Relaxed structures from a DFT study of these cases:
- the B step (close-packed, with a triangular microfacet) on the (111) surface of CoSi2; fluorite structure, unreconstructed, terrace ending in a whole Si-Co-Si layer, one layer high, from the vicinal (110) surface with terraces 4.3 Å wide
- the (110) surface of CoSi2; fluorite structure, unreconstructed, terrace ending in a whole Si-Co-Si layer, vicinal to (111)

They can include metastable forms, forms that only their symmetry keeps from distorting, and reference structures, such as a clean host or a free molecule. Many lattices were held, and may come from another functional.

A slab (8 Co and 16 Si atoms), relaxed in PBEsol:
24
Lattice="3.7571 0 0 0 5.3134 0 0 0 25.1" pbc="T T F"
Co 0.939 1.328 5.94
Si 2.818 0.006 6.03
Si 2.818 2.65 6.03
Si 0.939 0.009 7.83
Si 0.939 2.648 7.83
Co 2.818 3.985 7.865
Si 2.818 0.004 9.741
Co 0.939 1.328 9.716
Si 2.818 2.652 9.741
Si 0.939 0.001 11.604
Si 0.939 2.655 11.604
Co 2.818 3.985 11.61
Co 0.939 1.328 13.49
Si 2.818 2.658 13.496
Si 2.818 5.312 13.496
Si 0.939 2.661 15.359
Co 2.818 3.985 15.384
Si 0.939 5.309 15.359
Co 0.939 1.328 17.235
Si 2.818 2.666 17.27
Si 2.818 5.304 17.27
Si 0.939 2.663 19.07
Si 0.939 5.307 19.07
Co 2.818 3.985 19.16

A slab (6 Co and 12 Si atoms), relaxed in PBEsol:
18
Lattice="3.7571 0 0 0 5.3134 0 0 0 21.4" pbc="T T F"
Co 2.818 3.985 5.986
Si 0.939 2.661 6.067
Si 0.939 5.309 6.067
Co 0.939 1.328 7.905
Si 2.818 2.662 7.862
Si 2.818 5.309 7.862
Si 0.939 2.664 9.774
Co 2.818 3.985 9.752
Si 0.939 5.306 9.774
Si 2.818 0.007 11.626
Co 0.939 1.328 11.648
Si 2.818 2.649 11.626
Si 0.939 0.005 13.538
Si 0.939 2.652 13.538
Co 2.818 3.985 13.495
Si 2.818 0.005 15.333
Si 2.818 2.652 15.333
Co 0.939 1.328 15.414

A slab (7 Co and 16 Si atoms), relaxed in PBEsol:
23
Lattice="3.7571 0 0 0 5.3134 0 0 0 27" pbc="T T F"
Si 1.879 0.733 6.321
Co 1.879 2.61 7.762
Si 0 1.295 7.869
Si 0 4.007 7.872
Co 0 0.019 9.745
Si 1.879 1.357 9.749
Si 1.879 3.977 9.709
Si 0 1.338 11.63
Co 1.879 2.672 11.611
Si 0 3.995 11.619
Co 0 0 13.5
Si 1.879 1.332 13.492
Si 1.879 3.982 13.508
Si 0 1.319 15.381
Co 1.879 2.641 15.389
Si 0 3.976 15.37
Si 1.879 1.337 17.291
Si 1.879 3.956 17.251
Co 0 5.295 17.255
Si 0 1.307 19.128
Si 0 4.018 19.131
Co 1.879 2.703 19.238
Si 1.879 4.581 20.679

A slab (5 Co and 12 Si atoms), relaxed in PBEsol:
17
Lattice="3.7571 0 0 0 5.3134 0 0 0 23.3" pbc="T T F"
Si 0 3.365 6.355
Co 0 5.242 7.802
Si 1.879 1.32 7.9
Si 1.879 3.931 7.896
Si 0 1.295 9.74
Co 1.879 2.651 9.77
Si 0 3.994 9.784
Co 0 0 11.65
Si 1.879 3.981 11.646
Si 1.879 1.332 11.654
Si 0 1.319 13.516
Co 1.879 2.663 13.53
Si 0 4.018 13.56
Si 1.879 1.383 15.404
Si 1.879 3.994 15.4
Co 0 0.071 15.498
Si 0 1.948 16.945

A slab (8 Co and 14 Si atoms), relaxed in PBEsol:
22
Lattice="3.7571 0 0 0 5.3134 0 0 0 25.1" pbc="T T F"
Co 0.939 1.059 6.117
Si 2.818 2.247 6.188
Si 0.939 2.574 7.824
Co 2.818 3.925 7.752
Si 0.939 5.221 7.973
Co 0.939 1.339 9.734
Si 2.818 2.667 9.716
Si 2.818 5.298 9.704
Si 0.939 0 11.623
Si 0.939 2.657 11.62
Co 2.818 3.988 11.593
Si 2.818 0 13.477
Co 0.939 1.326 13.507
Si 2.818 2.656 13.48
Si 0.939 0.015 15.396
Si 0.939 2.646 15.384
Co 2.818 3.975 15.366
Si 2.818 0.093 17.127
Co 0.939 1.389 17.348
Si 2.818 2.74 17.276
Si 0.939 3.066 18.912
Co 2.818 4.254 18.983

A slab (6 Co and 10 Si atoms), relaxed in PBEsol:
16
Lattice="3.7571 0 0 0 5.3134 0 0 0 21.4" pbc="T T F"
Co 2.818 3.709 6.149
Si 0.939 4.896 6.212
Co 0.939 1.268 7.77
Si 2.818 5.223 7.86
Si 2.818 2.566 8.005
Si 0.939 0.01 9.735
Si 0.939 2.633 9.723
Co 2.818 3.991 9.785
Co 0.939 1.323 11.615
Si 2.818 2.681 11.677
Si 2.818 5.304 11.665
Si 0.939 2.748 13.395
Si 0.939 0.09 13.54
Co 2.818 4.045 13.63
Si 2.818 0.418 15.188
Co 0.939 1.605 15.251
